Relaxed point defects in K2BiS2 (P-1)

Each is one defect in a periodic cell, named by the atoms that it adds and removes. Nearby atoms may have rearranged, and its site needn't be the most stable one. Unless it was free, the lattice is the bulk crystal's, which may come from another functional.

One Bi vacancy (Bi11K24S24, net moment 1 μB), relaxed in r2SCAN+rVV10:
59
Lattice="-9.2804 5.097 -5.2603 -19.8966 -2.1983 -5.2598 -29.3097 14.5894 -0.0006" pbc="T T T"
Bi -29.404 3.087 -10.284
S -31.581 4.394 -10.237
S -46.556 11.546 -10.032
K -34.11 6.419 -9.591
K -49.029 13.683 -9.544
S -51.879 15.266 -9.176
S -37.023 7.862 -9.114
K -39.539 9.493 -8.288
K -25 2.469 -8.16
S -27.985 3.799 -8.135
K -30.372 5.782 -7.657
K -36.654 12.882 -7.649
K -45.188 13.109 -7.639
S -24.469 7.306 -6.893
S -32.98 7.341 -6.782
S -39.146 14.475 -6.788
S -47.889 14.187 -6.723
K -20.957 1.595 -6.473
K -27.244 8.766 -6.366
K -35.779 8.723 -6.321
K -41.824 16.226 -6.305
S -23.344 3.708 -5.758
Bi -42.208 11.795 -5.801
S -15.119 3.505 -5.663
Bi -19.037 4.663 -5.726
S -38.099 10.826 -5.729
S -29.65 10.852 -5.694
Bi -33.812 11.73 -5.721
Bi -25.327 11.797 -5.651
Bi -27.336 4.582 -5.571
Bi -39.466 12.787 -4.954
Bi -31.071 12.797 -4.976
S -43.474 13.814 -5.014
Bi -33.208 5.624 -4.945
Bi -16.274 5.599 -4.898
Bi -24.468 5.774 -4.927
S -28.835 6.491 -4.893
S -20.436 6.598 -4.933
S -35.025 13.76 -4.849
K -22.714 8.731 -4.368
K -16.867 0.998 -4.321
K -31.234 8.571 -4.27
S -10.62 2.898 -4.089
K -37.455 15.708 -4.134
S -19.291 2.969 -3.902
S -25.564 10.137 -3.755
S -33.967 10.151 -3.778
K -13.136 4.442 -3.195
K -21.777 4.482 -2.968
K -28.201 11.654 -3.015
K -36.587 11.653 -2.912
K -12.614 0.682 -2.53
K -18.915 7.786 -2.406
K -33.424 15.026 -2.246
S -6.626 2.127 -1.537
S -21.416 9.386 -1.549
K -9.481 3.71 -1.222
K -24.088 10.818 -1.079
S -11.972 5.885 -0.534
